Relaxed structures: Ru(0001) on NaTaO3(120) (orthorhombic perovskite structure)

The metal film is strained to fit the substrate, and the learned potential PET-MAD placed it. DFT then relaxed the substrate's upper half and the film's two nearest planes, with the rest of the film rigid.

The substrate's slab alone (12 Na, 36 O and 12 Ta atoms), relaxed in r2SCAN+rVV10:
60
Lattice="0 5.4348 0 -13.4578 0 0 0 0 28.8535" pbc="T T F"
O -7.505 2.394 5.5
O -0.742 2.778 5.554
Na -9.677 2.643 6.118
Na -2.933 2.764 6.199
O -9.87 4.863 6.743
O -3.122 0.544 6.775
O -5.266 4.085 6.868
Ta -13.196 2.761 7.011
Ta -6.6 2.755 6.979
O -11.685 1.618 7.057
O -12.685 4.512 7.476
O -5.806 1.216 7.7
Ta -10.954 5.404 8.044
Ta -4.253 5.406 8.034
Na -1.227 0.015 8.257
O -7.878 3.179 8.258
O -0.876 2.279 8.396
Na -7.748 0.028 8.475
O -3.192 3.898 8.657
O -9.702 1.158 8.953
O -10.445 3.878 9.247
O -3.39 1.219 9.373
O -5.603 4.974 9.793
O -12.241 0.422 9.888
Na -12.334 2.703 10.043
Ta -9.039 2.717 9.982
Ta -2.276 2.718 9.986
Na -5.39 2.648 10.107
O -1.087 4.294 10.298
O -7.465 1.577 10.545
O -8.154 4.291 10.794
O -1.1 1.558 11.023
Na -10.237 5.359 11.235
Ta -13.341 0 11.332
Ta -6.577 5.434 11.334
Na -3.274 5.421 11.273
O -3.369 3.144 11.431
O -10.003 2.265 11.532
O -12.28 3.906 11.937
O -5.157 1.15 12.069
O -5.927 3.862 12.356
O -12.372 1.151 12.655
Na -7.915 2.781 12.855
Na -0.958 2.736 13.049
O -1.271 5.015 12.951
O -7.702 0.471 13.064
Ta -11.379 2.703 13.281
Ta -4.68 2.677 13.272
O -9.955 4.127 13.512
O -2.943 1.807 13.867
O -3.957 4.344 14.239
Ta -2.448 0.046 14.311
Ta -9.024 0.102 14.312
O -10.203 1.567 14.454
O -12.542 3.198 14.547
O -5.764 2.143 14.574
Na -5.973 5.336 15.16
Na -12.785 5.367 15.174
O -1.493 0.018 15.799
O -8.152 5.029 15.769

The substrate's slab alone (12 Na, 36 O and 12 Ta atoms), relaxed in r2SCAN+rVV10:
60
Lattice="0 5.4348 0 -13.4578 0 0 0 0 28.8535" pbc="T T F"
O -7.505 2.394 5.5
O -0.742 2.778 5.554
Na -9.677 2.643 6.118
Na -2.933 2.764 6.199
O -9.87 4.863 6.743
O -3.122 0.544 6.775
O -5.266 4.085 6.868
Ta -13.196 2.761 7.011
Ta -6.6 2.755 6.979
O -11.685 1.618 7.057
O -12.685 4.512 7.476
O -5.806 1.216 7.7
Ta -10.954 5.404 8.044
Ta -4.253 5.406 8.034
Na -1.227 0.015 8.257
O -7.878 3.179 8.258
O -0.876 2.279 8.396
Na -7.748 0.028 8.475
O -3.192 3.898 8.657
O -9.702 1.158 8.953
O -10.445 3.878 9.247
O -3.39 1.219 9.373
O -5.603 4.974 9.793
O -12.241 0.422 9.888
Na -12.334 2.703 10.043
Ta -9.039 2.717 9.982
Ta -2.276 2.718 9.986
Na -5.39 2.648 10.107
O -1.087 4.294 10.298
O -7.465 1.577 10.545
O -8.15 4.285 10.798
O -1.111 1.55 11.015
Na -10.223 5.365 11.213
Ta -6.574 0.001 11.337
Ta -13.34 5.434 11.332
Na -3.271 5.428 11.279
O -3.373 3.147 11.429
O -10.014 2.254 11.523
O -12.225 3.939 11.944
O -5.169 1.164 12.07
O -5.91 3.881 12.374
O -12.432 1.192 12.65
Na -7.868 2.751 12.836
O -1.271 4.989 12.932
O -7.738 0.469 13.06
Na -0.934 2.726 13.052
Ta -11.362 2.692 13.284
Ta -4.658 2.686 13.275
O -9.817 3.946 13.611
O -2.927 1.787 13.837
Ta -9.017 0.043 14.335
Ta -2.413 0.041 14.311
O -3.922 4.33 14.266
O -10.349 1.376 14.446
O -12.493 3.259 14.544
O -5.737 2.145 14.578
Na -12.685 0.036 15.134
Na -5.94 5.361 15.19
O -1.414 0.065 15.772
O -8.114 5.114 15.812

The strained film alone (48 Ru atoms), relaxed in r2SCAN+rVV10:
48
Lattice="0 5.4348 0 -13.4578 0 0 0 0 28.8535" pbc="T T F"
Ru -11.537 0.344 17.781
Ru -7.051 0.344 17.781
Ru -2.565 0.344 17.781
Ru -9.294 1.702 17.781
Ru -4.808 1.702 17.781
Ru -0.322 1.702 17.781
Ru -11.537 3.061 17.781
Ru -7.051 3.061 17.781
Ru -2.565 3.061 17.781
Ru -9.294 4.42 17.781
Ru -4.808 4.42 17.781
Ru -0.322 4.42 17.781
Ru -13.057 0.343 19.858
Ru -8.571 0.343 19.858
Ru -4.086 0.343 19.858
Ru -10.814 1.702 19.858
Ru -6.328 1.702 19.858
Ru -1.843 1.702 19.858
Ru -13.057 3.061 19.858
Ru -8.571 3.061 19.858
Ru -4.086 3.061 19.858
Ru -10.814 4.42 19.858
Ru -6.328 4.42 19.858
Ru -1.843 4.42 19.858
Ru -11.536 0.344 22.002
Ru -7.05 0.344 22.002
Ru -2.564 0.344 22.002
Ru -9.293 1.703 22.002
Ru -4.807 1.703 22.002
Ru -0.321 1.703 22.002
Ru -11.536 3.061 22.002
Ru -7.05 3.061 22.002
Ru -2.564 3.061 22.002
Ru -9.293 4.42 22.002
Ru -4.807 4.42 22.002
Ru -0.321 4.42 22.002
Ru -13.031 0.344 24.13
Ru -8.545 0.344 24.13
Ru -4.059 0.344 24.13
Ru -10.788 1.703 24.13
Ru -6.302 1.703 24.13
Ru -1.817 1.703 24.13
Ru -13.031 3.061 24.13
Ru -8.545 3.061 24.13
Ru -4.059 3.061 24.13
Ru -10.788 4.42 24.13
Ru -6.302 4.42 24.13
Ru -1.817 4.42 24.13
